Relaxed surfaces of ReCl3 (R-3m)

Miller indices refer to the conventional cell with roughly a = 10.3 Å, c = 20.4 Å. A slab's termination, or an adsorbate's site, needn't be the most stable one. Unless it was free, the lattice is the bulk crystal's, which may come from another functional.

A (0001) slab (36 Cl and 12 Re atoms), relaxed in r2SCAN:
48
Lattice="10.1462 0 0 -5.0731 8.7869 0 0 0 27.9633" pbc="T T F"
Cl 1.625 0.938 6.808
Cl 8.521 0.938 6.808
Cl 5.073 6.91 6.808
Re 1.206 0.696 9.004
Re 8.94 0.696 9.004
Cl 0 2.783 9.037
Cl -2.663 7.395 9.037
Cl 2.663 7.395 9.037
Re 5.073 7.394 9.004
Cl 3.471 2.004 9.154
Cl 6.675 2.004 9.154
Cl 5.073 4.778 9.154
Cl 1.601 0.924 11.347
Cl 8.545 0.924 11.347
Cl 5.073 6.938 11.347
Cl 5.073 0.147 11.465
Re 3.867 2.232 11.496
Re 6.28 2.232 11.496
Cl 2.664 4.32 11.465
Re 5.073 4.322 11.496
Cl 7.482 4.32 11.465
Cl 3.447 1.99 13.695
Cl 6.699 1.99 13.695
Cl 5.073 4.806 13.695
Cl 0 3.981 14.269
Cl -1.626 6.796 14.269
Cl 1.626 6.796 14.269
Cl -2.409 4.467 16.498
Re 0 4.465 16.468
Cl 2.409 4.467 16.498
Re -1.207 6.555 16.468
Re 1.207 6.555 16.468
Cl 0 8.64 16.498
Cl 0 1.849 16.617
Cl -3.472 7.862 16.617
Cl 3.472 7.862 16.617
Cl 0 4.008 18.809
Cl -1.602 6.783 18.809
Cl 1.602 6.783 18.809
Cl 2.41 1.392 18.926
Cl 7.736 1.392 18.926
Cl 5.073 6.004 18.926
Re 0 1.393 18.959
Re -3.867 8.09 18.959
Re 3.867 8.09 18.959
Cl 0 1.876 21.156
Cl -3.448 7.849 21.156
Cl 3.448 7.849 21.156

A (0001) slab with H added as an adsorbate (36 Cl, 1 H and 12 Re atoms, net moment 1 μB), relaxed in r2SCAN with the first 24 atoms held:
49
Lattice="10.1462 0 0 -5.0731 8.7869 0 0 0 27.9633" pbc="T T F"
Cl 1.625 0.938 5.558
Cl 8.521 0.938 5.558
Cl 5.073 6.91 5.558
Re 1.206 0.696 7.754
Re 8.94 0.696 7.754
Cl 0 2.783 7.787
Cl -2.663 7.395 7.787
Cl 2.663 7.395 7.787
Re 5.073 7.394 7.754
Cl 3.471 2.004 7.904
Cl 6.675 2.004 7.904
Cl 5.073 4.778 7.904
Cl 1.601 0.924 10.097
Cl 8.545 0.924 10.097
Cl 5.073 6.938 10.097
Cl 5.073 0.147 10.215
Re 3.867 2.232 10.246
Re 6.28 2.232 10.246
Cl 2.664 4.32 10.215
Re 5.073 4.322 10.246
Cl 7.482 4.32 10.215
Cl 0 3.981 13.019
Cl -1.626 6.796 13.019
Cl 1.626 6.796 13.019
Cl 5.073 4.883 12.462
Cl 3.539 1.952 12.584
Cl 6.607 1.952 12.584
H 5.073 1.862 12.815
Cl -2.409 4.468 15.249
Re 0 4.464 15.22
Cl 2.409 4.466 15.249
Re -1.208 6.553 15.218
Re 1.208 6.552 15.218
Cl 0 8.64 15.268
Cl 0 1.848 15.366
Cl -3.471 7.856 15.367
Cl 3.471 7.857 15.367
Cl -0.001 4.006 17.56
Cl -1.602 6.778 17.561
Cl 1.603 6.777 17.561
Re 0 1.39 17.71
Cl 2.411 1.388 17.678
Cl 7.736 1.388 17.678
Cl 5.073 6 17.679
Re -3.867 8.086 17.711
Re 3.866 8.087 17.71
Cl 0 1.874 19.906
Cl -3.447 7.845 19.907
Cl 3.447 7.845 19.907

A (0001) slab (36 Cl and 12 Re atoms), relaxed in RPBE:
48
Lattice="10.1462 0 0 -5.0731 8.7869 0 0 0 28.0061" pbc="T T F"
Cl 1.676 0.968 5.639
Cl 8.47 0.968 5.639
Cl 5.073 6.851 5.639
Re 1.221 0.705 7.851
Re 8.926 0.705 7.851
Cl 0 2.809 7.872
Cl -2.641 7.382 7.872
Cl 2.641 7.382 7.872
Re 5.073 7.377 7.851
Cl 3.486 2.013 8.087
Cl 6.66 2.013 8.087
Cl 5.073 4.761 8.087
Cl 1.587 0.916 10.233
Cl 8.56 0.916 10.233
Cl 5.073 6.955 10.233
Cl 5.073 0.12 10.449
Cl 2.641 4.333 10.449
Cl 7.506 4.333 10.449
Re 3.853 2.224 10.468
Re 6.294 2.224 10.468
Re 5.073 4.338 10.468
Cl 3.397 1.961 12.68
Cl 6.749 1.961 12.68
Cl 5.073 4.864 12.68
Cl 0 3.923 15.326
Cl -1.676 6.826 15.326
Cl 1.676 6.826 15.326
Re 0 4.449 17.538
Re -1.221 6.563 17.538
Re 1.221 6.563 17.538
Cl -2.432 4.454 17.557
Cl 2.432 4.454 17.557
Cl 0 8.667 17.557
Cl 0 1.832 17.773
Cl -3.487 7.871 17.773
Cl 3.487 7.871 17.773
Cl 0 4.026 19.919
Cl -1.587 6.774 19.919
Cl 1.587 6.774 19.919
Cl 2.432 1.404 20.134
Cl 7.714 1.404 20.134
Cl 5.073 5.978 20.134
Re 0 1.409 20.155
Re -3.852 8.082 20.155
Re 3.852 8.082 20.155
Cl 0 1.936 22.367
Cl -3.397 7.819 22.367
Cl 3.397 7.819 22.367

A (0001) slab with H added as an adsorbate (36 Cl, 1 H and 12 Re atoms, net moment 1 μB), relaxed in RPBE with the first 36 atoms held:
49
Lattice="10.1462 0 0 -5.0731 8.7869 0 0 0 28.0061" pbc="T T F"
Cl 1.676 0.968 4.389
Cl 8.47 0.968 4.389
Cl 5.073 6.851 4.389
Re 1.221 0.705 6.601
Re 8.926 0.705 6.601
Cl 0 2.809 6.622
Cl -2.641 7.382 6.622
Cl 2.641 7.382 6.622
Re 5.073 7.377 6.601
Cl 3.486 2.013 6.837
Cl 6.66 2.013 6.837
Cl 5.073 4.761 6.837
Cl 1.587 0.916 8.983
Cl 8.56 0.916 8.983
Cl 5.073 6.955 8.983
Cl 5.073 0.12 9.199
Re 3.853 2.224 9.218
Re 6.294 2.224 9.218
Cl 2.641 4.333 9.199
Re 5.073 4.338 9.218
Cl 7.506 4.333 9.199
Cl 3.397 1.961 11.43
Cl 6.749 1.961 11.43
Cl 5.073 4.864 11.43
Cl 0 3.923 14.076
Cl -1.676 6.826 14.076
Cl 1.676 6.826 14.076
Re 0 4.449 16.288
Cl -2.432 4.454 16.307
Cl 2.432 4.454 16.307
Re -1.221 6.563 16.288
Re 1.221 6.563 16.288
Cl 0 8.667 16.307
Cl 0 1.832 16.523
Cl -3.487 7.871 16.523
Cl 3.487 7.871 16.523
Cl 0 4.022 18.664
Cl -1.593 6.768 18.701
Cl 1.593 6.768 18.7
Cl 5.074 5.958 18.815
Re 0.001 1.388 18.913
Cl 2.427 1.359 18.926
Cl 7.722 1.358 18.928
Re -3.836 8.045 18.87
Re 3.838 8.044 18.871
Cl 0.002 1.977 21.14
Cl -3.527 7.718 21.254
Cl 3.531 7.715 21.252
H 5.08 7.636 21.475

A (0001) slab with CO added as an adsorbate (1 C, 36 Cl, 1 O and 12 Re atoms), relaxed in r2SCAN with the first 24 atoms held:
50
Lattice="10.1462 0 0 -5.0731 8.7869 0 0 0 27.9633" pbc="T T F"
Cl 1.625 0.938 5.558
Cl 8.521 0.938 5.558
Cl 5.073 6.91 5.558
Re 1.206 0.696 7.754
Re 8.94 0.696 7.754
Cl 0 2.783 7.787
Cl -2.663 7.395 7.787
Cl 2.663 7.395 7.787
Re 5.073 7.394 7.754
Cl 3.471 2.004 7.904
Cl 6.675 2.004 7.904
Cl 5.073 4.778 7.904
Cl 1.601 0.924 10.097
Cl 8.545 0.924 10.097
Cl 5.073 6.938 10.097
Cl 5.073 0.147 10.215
Re 3.867 2.232 10.246
Re 6.28 2.232 10.246
Cl 2.664 4.32 10.215
Re 5.073 4.322 10.246
Cl 7.482 4.32 10.215
Cl 0 3.981 13.019
Cl -1.626 6.796 13.019
Cl 1.626 6.796 13.019
Cl 3.445 1.989 12.444
Cl 6.701 1.989 12.445
Cl 5.073 4.809 12.444
Re -0.001 4.465 15.217
Cl 2.408 4.466 15.25
Re -1.206 6.555 15.217
Re 1.207 6.554 15.217
Cl 0.002 8.64 15.249
Cl -2.41 4.469 15.25
Cl -0.002 1.851 15.365
Cl -3.469 7.865 15.365
Cl 3.472 7.861 15.364
Cl -0.002 4.009 17.558
Cl -1.601 6.785 17.558
Cl 1.602 6.781 17.558
Re -0.002 1.394 17.708
Cl 2.408 1.394 17.676
Cl 7.734 1.39 17.675
Cl 5.075 6.004 17.674
Re -3.867 8.092 17.708
Re 3.867 8.09 17.707
Cl -0.003 1.878 19.904
Cl 3.449 7.846 19.904
Cl -3.447 7.85 19.904
O 1.037 8.267 24.371
C 1.053 7.382 25.067

A (0001) slab (36 Cl and 12 Re atoms), relaxed in HSE06+D4 with the first 24 atoms held:
48
Lattice="10.1462 0 0 -5.0731 8.7869 0 0 0 27.9633" pbc="T T F"
Cl 1.625 0.938 5.558
Cl 8.521 0.938 5.558
Cl 5.073 6.91 5.558
Re 1.206 0.696 7.754
Re 8.94 0.696 7.754
Cl 0 2.783 7.787
Cl -2.663 7.395 7.787
Cl 2.663 7.395 7.787
Re 5.073 7.394 7.754
Cl 3.471 2.004 7.904
Cl 6.675 2.004 7.904
Cl 5.073 4.778 7.904
Cl 1.601 0.924 10.097
Cl 8.545 0.924 10.097
Cl 5.073 6.938 10.097
Cl 5.073 0.147 10.215
Re 3.867 2.232 10.246
Re 6.28 2.232 10.246
Cl 2.664 4.32 10.215
Re 5.073 4.322 10.246
Cl 7.482 4.32 10.215
Cl 0 3.981 13.019
Cl -1.626 6.796 13.019
Cl 1.626 6.796 13.019
Cl 3.449 1.991 12.432
Cl 6.697 1.991 12.432
Cl 5.073 4.804 12.432
Cl -2.394 4.475 15.23
Re 0 4.476 15.201
Cl 2.394 4.475 15.23
Re -1.197 6.549 15.201
Re 1.197 6.549 15.201
Cl 0 8.623 15.23
Cl 0 1.862 15.311
Cl -3.46 7.856 15.311
Cl 3.46 7.856 15.311
Cl 0 3.996 17.52
Cl -1.613 6.789 17.52
Cl 1.613 6.789 17.52
Re 0 1.382 17.632
Cl 2.395 1.383 17.598
Cl 7.751 1.383 17.598
Cl 5.073 6.021 17.598
Re -3.876 8.096 17.632
Re 3.876 8.096 17.632
Cl 0 1.86 19.819
Cl -3.462 7.857 19.819
Cl 3.462 7.857 19.819

A (0001) slab with CO added as an adsorbate (1 C, 36 Cl, 1 O and 12 Re atoms), relaxed in HSE06+D4 with the first 24 atoms held:
50
Lattice="10.1462 0 0 -5.0731 8.7869 0 0 0 27.9633" pbc="T T F"
Cl 1.625 0.938 5.558
Cl 8.521 0.938 5.558
Cl 5.073 6.91 5.558
Re 1.206 0.696 7.754
Re 8.94 0.696 7.754
Cl 0 2.783 7.787
Cl -2.663 7.395 7.787
Cl 2.663 7.395 7.787
Re 5.073 7.394 7.754
Cl 3.471 2.004 7.904
Cl 6.675 2.004 7.904
Cl 5.073 4.778 7.904
Cl 1.601 0.924 10.097
Cl 8.545 0.924 10.097
Cl 5.073 6.938 10.097
Cl 5.073 0.147 10.215
Re 3.867 2.232 10.246
Re 6.28 2.232 10.246
Cl 2.664 4.32 10.215
Re 5.073 4.322 10.246
Cl 7.482 4.32 10.215
Cl 0 3.981 13.019
Cl -1.626 6.796 13.019
Cl 1.626 6.796 13.019
Cl 3.45 1.992 12.432
Cl 6.696 1.992 12.432
Cl 5.073 4.803 12.432
Cl -2.395 4.476 15.228
Re -0.001 4.475 15.201
Cl 2.393 4.475 15.229
Re -1.198 6.549 15.201
Re 1.197 6.549 15.201
Cl 0 8.622 15.229
Cl -0.002 1.86 15.312
Cl -3.463 7.857 15.312
Cl 3.461 7.856 15.312
Cl -0.002 3.997 17.518
Cl -1.612 6.789 17.518
Cl 1.61 6.788 17.518
Re -0.002 1.383 17.631
Cl 2.393 1.383 17.597
Cl 7.75 1.382 17.598
Cl 5.072 6.022 17.599
Re -3.877 8.096 17.631
Re 3.874 8.096 17.631
Cl -0.002 1.863 19.818
Cl -3.461 7.857 19.818
Cl 3.458 7.857 19.819
O 1.076 8.249 24.239
C 1.074 7.448 25.025

A (0001) slab (36 Cl and 12 Re atoms), relaxed in r2SCAN+rVV10:
48
Lattice="10.2149 0 0 -5.1074 8.8463 0 0 0 28.0924" pbc="T T F"
Cl 1.615 0.933 7.211
Cl 8.599 0.933 7.211
Cl 5.107 6.981 7.211
Re 1.206 0.696 9.408
Re 9.009 0.696 9.408
Cl 0 2.782 9.446
Cl -2.698 7.455 9.446
Cl 2.698 7.455 9.446
Re 5.107 7.454 9.408
Cl 3.486 2.012 9.511
Cl 6.729 2.012 9.511
Cl 5.107 4.821 9.511
Cl 1.622 0.936 11.739
Cl 8.593 0.936 11.739
Cl 5.107 6.974 11.739
Cl 5.107 0.172 11.796
Re 3.902 2.253 11.837
Re 6.313 2.253 11.837
Cl 2.703 4.337 11.796
Re 5.107 4.341 11.837
Cl 7.512 4.337 11.796
Cl 3.482 2.011 14.037
Cl 6.733 2.011 14.037
Cl 5.107 4.825 14.037
Cl 0 4.021 14.055
Cl -1.625 6.836 14.055
Cl 1.625 6.836 14.055
Cl -2.404 4.509 16.297
Re 0 4.505 16.255
Cl 2.404 4.509 16.297
Re -1.206 6.594 16.255
Re 1.206 6.594 16.255
Cl 0 8.674 16.297
Cl 0 1.873 16.354
Cl -3.486 7.91 16.354
Cl 3.486 7.91 16.354
Cl 2.409 1.391 18.647
Cl 7.806 1.391 18.647
Cl 0 4.025 18.582
Cl 5.107 6.064 18.647
Cl -1.622 6.834 18.582
Cl 1.622 6.834 18.582
Re 0 1.392 18.684
Re -3.902 8.15 18.684
Re 3.902 8.15 18.684
Cl 0 1.865 20.881
Cl -3.492 7.914 20.881
Cl 3.492 7.914 20.881

A (0001) slab with H added as an adsorbate (36 Cl, 1 H and 12 Re atoms, net moment 1 μB), relaxed in r2SCAN+rVV10 with the first 27 atoms held:
49
Lattice="10.2149 0 0 -5.1074 8.8463 0 0 0 28.0924" pbc="T T F"
Cl 1.615 0.933 5.961
Cl 8.599 0.933 5.961
Cl 5.107 6.981 5.961
Re 1.206 0.696 8.158
Re 9.009 0.696 8.158
Cl 0 2.782 8.196
Cl -2.698 7.455 8.196
Cl 2.698 7.455 8.196
Re 5.107 7.454 8.158
Cl 3.486 2.012 8.261
Cl 6.729 2.012 8.261
Cl 5.107 4.821 8.261
Cl 5.107 0.172 10.546
Cl 1.622 0.936 10.489
Cl 8.593 0.936 10.489
Cl 2.703 4.337 10.546
Cl 7.512 4.337 10.546
Cl 5.107 6.974 10.489
Re 3.902 2.253 10.587
Re 6.313 2.253 10.587
Re 5.107 4.341 10.587
Cl 3.482 2.011 12.787
Cl 6.733 2.011 12.787
Cl 0 4.021 12.805
Cl 5.107 4.825 12.787
Cl -1.625 6.836 12.805
Cl 1.625 6.836 12.805
Cl -2.404 4.519 15.049
Re 0 4.509 15.006
Cl 2.404 4.517 15.048
Re -1.206 6.602 15.003
Re 1.207 6.601 15.003
Cl -0.001 1.892 15.1
Cl -3.47 7.939 15.054
Cl 3.471 7.937 15.055
Cl 0.001 8.68 15.051
Cl 0 4.033 17.33
Cl 5.109 6.052 17.283
Cl -1.632 6.838 17.347
Cl 1.634 6.836 17.347
Re 0.001 1.379 17.429
Cl 2.404 1.359 17.419
Cl 7.812 1.357 17.421
Re -3.886 8.122 17.365
Re 3.888 8.121 17.365
Cl 0.001 1.892 19.649
Cl -3.577 7.812 19.713
Cl 3.581 7.811 19.713
H 5.111 7.744 19.942

A (0001) slab with H added as an adsorbate (36 Cl, 1 H and 12 Re atoms, net moment 1 μB), relaxed in r2SCAN+rVV10 with the first 27 atoms held:
49
Lattice="10.2149 0 0 -5.1074 8.8463 0 0 0 28.0924" pbc="T T F"
Cl 1.615 0.933 5.961
Cl 8.599 0.933 5.961
Cl 5.107 6.981 5.961
Re 1.206 0.696 8.158
Re 9.009 0.696 8.158
Cl 0 2.782 8.196
Cl -2.698 7.455 8.196
Cl 2.698 7.455 8.196
Re 5.107 7.454 8.158
Cl 3.486 2.012 8.261
Cl 6.729 2.012 8.261
Cl 5.107 4.821 8.261
Cl 5.107 0.172 10.546
Cl 1.622 0.936 10.489
Cl 8.593 0.936 10.489
Cl 2.703 4.337 10.546
Cl 7.512 4.337 10.546
Cl 5.107 6.974 10.489
Re 3.902 2.253 10.587
Re 6.313 2.253 10.587
Re 5.107 4.341 10.587
Cl 3.482 2.011 12.787
Cl 6.733 2.011 12.787
Cl 0 4.021 12.805
Cl 5.107 4.825 12.787
Cl -1.625 6.836 12.805
Cl 1.625 6.836 12.805
H 4.824 1.861 13.15
Cl -2.405 4.508 15.045
Re -0.002 4.502 15.01
Re -1.21 6.589 15.009
Re 1.208 6.59 15.007
Cl -0.004 1.868 15.104
Cl 2.403 4.508 15.052
Cl -3.489 7.904 15.106
Cl 3.485 7.904 15.108
Cl -0.002 8.674 15.077
Cl -0.002 4.018 17.337
Cl -1.627 6.827 17.338
Cl 1.625 6.828 17.337
Re -0.002 1.388 17.437
Cl 2.408 1.388 17.398
Cl 7.804 1.386 17.401
Cl 5.107 6.06 17.404
Re -3.903 8.146 17.439
Re 3.9 8.145 17.439
Cl -0.001 1.861 19.635
Cl -3.493 7.913 19.636
Cl 3.491 7.911 19.637

A (0001) slab (36 Cl and 12 Re atoms), relaxed in RPBE:
48
Lattice="10.2149 0 0 -5.1074 8.8463 0 0 0 28.1414" pbc="T T F"
Cl 1.674 0.966 5.975
Cl 8.541 0.966 5.975
Cl 5.107 6.913 5.975
Re 1.221 0.705 8.188
Re 8.994 0.705 8.188
Cl 0 2.809 8.207
Cl -2.675 7.442 8.207
Cl 2.675 7.442 8.207
Re 5.107 7.436 8.188
Cl 3.504 2.023 8.405
Cl 6.711 2.023 8.405
Cl 5.107 4.801 8.405
Cl 1.604 0.926 10.564
Cl 8.611 0.926 10.564
Cl 5.107 6.994 10.564
Cl 5.107 0.14 10.761
Re 3.886 2.244 10.78
Re 6.328 2.244 10.78
Cl 2.675 4.353 10.761
Re 5.107 4.359 10.78
Cl 7.54 4.353 10.761
Cl 3.434 1.982 12.993
Cl 6.781 1.982 12.993
Cl 5.107 4.881 12.993
Cl 0 3.965 15.149
Cl -1.674 6.864 15.149
Cl 1.674 6.864 15.149
Cl -2.432 4.493 17.38
Re 0 4.488 17.362
Cl 2.432 4.493 17.38
Re -1.221 6.603 17.362
Re 1.221 6.603 17.362
Cl 0 8.706 17.38
Cl 0 1.852 17.578
Cl -3.503 7.92 17.578
Cl 3.503 7.92 17.578
Cl 0 4.046 19.737
Cl -1.604 6.824 19.737
Cl 1.604 6.824 19.737
Cl 2.432 1.404 19.934
Cl 7.783 1.404 19.934
Cl 5.107 6.038 19.934
Re 0 1.41 19.953
Re -3.886 8.141 19.953
Re 3.886 8.141 19.953
Cl 0 1.933 22.166
Cl -3.434 7.88 22.166
Cl 3.434 7.88 22.166

A (0001) slab with H added as an adsorbate (36 Cl, 1 H and 12 Re atoms, net moment 1 μB), relaxed in RPBE with the first 36 atoms held:
49
Lattice="10.2149 0 0 -5.1074 8.8463 0 0 0 28.1414" pbc="T T F"
Cl 1.674 0.966 4.725
Cl 8.541 0.966 4.725
Cl 5.107 6.913 4.725
Re 1.221 0.705 6.938
Re 8.994 0.705 6.938
Re 5.107 7.436 6.938
Cl 0 2.809 6.957
Cl -2.675 7.442 6.957
Cl 2.675 7.442 6.957
Cl 3.504 2.023 7.155
Cl 6.711 2.023 7.155
Cl 5.107 4.801 7.155
Cl 1.604 0.926 9.314
Cl 8.611 0.926 9.314
Cl 5.107 6.994 9.314
Cl 5.107 0.14 9.511
Re 3.886 2.244 9.53
Re 6.328 2.244 9.53
Cl 2.675 4.353 9.511
Re 5.107 4.359 9.53
Cl 7.54 4.353 9.511
Cl 3.434 1.982 11.743
Cl 6.781 1.982 11.743
Cl 5.107 4.881 11.743
Cl 0 3.965 13.899
Cl -1.674 6.864 13.899
Cl 1.674 6.864 13.899
Cl -2.432 4.493 16.13
Re 0 4.488 16.112
Cl 2.432 4.493 16.13
Re -1.221 6.603 16.112
Re 1.221 6.603 16.112
Cl 0 8.706 16.13
Cl 0 1.852 16.328
Cl -3.503 7.92 16.328
Cl 3.503 7.92 16.328
Cl 0.002 4.043 18.481
Cl -1.61 6.817 18.518
Cl 1.613 6.817 18.517
Cl 5.11 6.016 18.617
Re 0.002 1.386 18.712
Cl 2.427 1.357 18.724
Cl 7.792 1.357 18.728
Re -3.869 8.102 18.67
Re 3.872 8.102 18.671
Cl 0.002 1.975 20.938
Cl -3.56 7.779 21.054
Cl 3.563 7.777 21.052
H 5.114 7.706 21.274

A (0001) slab with CO added as an adsorbate (1 C, 36 Cl, 1 O and 12 Re atoms), relaxed in r2SCAN+rVV10 with the first 27 atoms held:
50
Lattice="10.2149 0 0 -5.1074 8.8463 0 0 0 28.0924" pbc="T T F"
Cl 1.615 0.933 5.961
Cl 8.599 0.933 5.961
Cl 5.107 6.981 5.961
Re 1.206 0.696 8.158
Re 9.009 0.696 8.158
Cl 0 2.782 8.196
Cl -2.698 7.455 8.196
Cl 2.698 7.455 8.196
Re 5.107 7.454 8.158
Cl 3.486 2.012 8.261
Cl 6.729 2.012 8.261
Cl 5.107 4.821 8.261
Cl 5.107 0.172 10.546
Cl 1.622 0.936 10.489
Cl 8.593 0.936 10.489
Cl 2.703 4.337 10.546
Cl 7.512 4.337 10.546
Cl 5.107 6.974 10.489
Re 3.902 2.253 10.587
Re 6.313 2.253 10.587
Re 5.107 4.341 10.587
Cl 3.482 2.011 12.787
Cl 6.733 2.011 12.787
Cl 0 4.021 12.805
Cl 5.107 4.825 12.787
Cl -1.625 6.836 12.805
Cl 1.625 6.836 12.805
Re 0 4.506 15.005
Cl 2.405 4.51 15.045
Re -1.205 6.594 15.005
Re 1.206 6.594 15.005
Cl 0.001 8.674 15.045
Cl 0 1.873 15.103
Cl -2.403 4.51 15.052
Cl -3.485 7.91 15.103
Cl 3.486 7.91 15.101
Cl 0.007 4.026 17.332
Cl -1.617 6.839 17.332
Cl 1.622 6.834 17.33
Re 0 1.392 17.432
Cl 2.409 1.391 17.397
Cl 7.806 1.388 17.395
Cl 5.105 6.066 17.395
Re -3.902 8.15 17.432
Re 3.902 8.15 17.43
C 7.316 4.224 19.423
Cl -0.002 1.863 19.631
Cl -3.495 7.913 19.631
Cl 3.491 7.913 19.628
O -2.328 4.554 20.336

A (0001) slab (36 Cl and 12 Re atoms), relaxed in HSE06+D4 with the first 27 atoms held:
48
Lattice="10.2149 0 0 -5.1074 8.8463 0 0 0 28.0924" pbc="T T F"
Cl 1.615 0.933 5.961
Cl 8.599 0.933 5.961
Cl 5.107 6.981 5.961
Re 1.206 0.696 8.158
Re 9.009 0.696 8.158
Cl 0 2.782 8.196
Cl -2.698 7.455 8.196
Cl 2.698 7.455 8.196
Re 5.107 7.454 8.158
Cl 3.486 2.012 8.261
Cl 6.729 2.012 8.261
Cl 5.107 4.821 8.261
Cl 5.107 0.172 10.546
Cl 1.622 0.936 10.489
Cl 8.593 0.936 10.489
Cl 2.703 4.337 10.546
Cl 7.512 4.337 10.546
Cl 5.107 6.974 10.489
Re 3.902 2.253 10.587
Re 6.313 2.253 10.587
Re 5.107 4.341 10.587
Cl 3.482 2.011 12.787
Cl 6.733 2.011 12.787
Cl 0 4.021 12.805
Cl 5.107 4.825 12.787
Cl -1.625 6.836 12.805
Cl 1.625 6.836 12.805
Cl -2.39 4.518 15.036
Re 0 4.515 14.994
Cl 2.39 4.518 15.036
Re -1.197 6.589 14.994
Re 1.197 6.589 14.994
Cl 0 8.657 15.036
Cl 0 1.884 15.079
Cl -3.476 7.904 15.079
Cl 3.476 7.904 15.079
Cl 0 4.015 17.307
Cl -1.63 6.839 17.307
Cl 1.63 6.839 17.307
Re 0 1.383 17.394
Cl 2.396 1.383 17.361
Cl 7.819 1.383 17.361
Cl 5.107 6.08 17.361
Re -3.91 8.155 17.394
Re 3.91 8.155 17.394
Cl 0 1.86 19.581
Cl -3.496 7.916 19.581
Cl 3.496 7.916 19.581

A (0001) slab with CO added as an adsorbate (1 C, 36 Cl, 1 O and 12 Re atoms), relaxed in HSE06+D4 with the first 27 atoms held:
50
Lattice="10.2149 0 0 -5.1074 8.8463 0 0 0 28.0924" pbc="T T F"
Cl 1.615 0.933 5.961
Cl 8.599 0.933 5.961
Cl 5.107 6.981 5.961
Re 1.206 0.696 8.158
Re 9.009 0.696 8.158
Cl 0 2.782 8.196
Cl -2.698 7.455 8.196
Cl 2.698 7.455 8.196
Re 5.107 7.454 8.158
Cl 3.486 2.012 8.261
Cl 6.729 2.012 8.261
Cl 5.107 4.821 8.261
Cl 5.107 0.172 10.546
Cl 1.622 0.936 10.489
Cl 8.593 0.936 10.489
Cl 2.703 4.337 10.546
Cl 7.512 4.337 10.546
Cl 5.107 6.974 10.489
Re 3.902 2.253 10.587
Re 6.313 2.253 10.587
Re 5.107 4.341 10.587
Cl 3.482 2.011 12.787
Cl 6.733 2.011 12.787
Cl 0 4.021 12.805
Cl 5.107 4.825 12.787
Cl -1.625 6.836 12.805
Cl 1.625 6.836 12.805
Cl -2.388 4.519 15.038
Re 0.001 4.515 14.993
Cl 2.391 4.519 15.031
Re -1.197 6.589 14.993
Re 1.199 6.59 14.993
Cl 0.001 8.657 15.032
Cl 0 1.884 15.079
Cl -3.476 7.905 15.079
Cl 3.479 7.906 15.078
Cl 0.007 4.017 17.304
Cl -1.625 6.844 17.304
Cl 1.631 6.839 17.302
Re 0.002 1.384 17.391
Cl 2.397 1.384 17.358
Cl 7.822 1.382 17.359
Cl 5.108 6.083 17.359
Re -3.908 8.156 17.391
Re 3.912 8.156 17.39
C 7.227 4.17 19.481
Cl 0.003 1.858 19.58
Cl -3.497 7.92 19.58
Cl 3.498 7.917 19.578
O -2.478 4.467 20.435
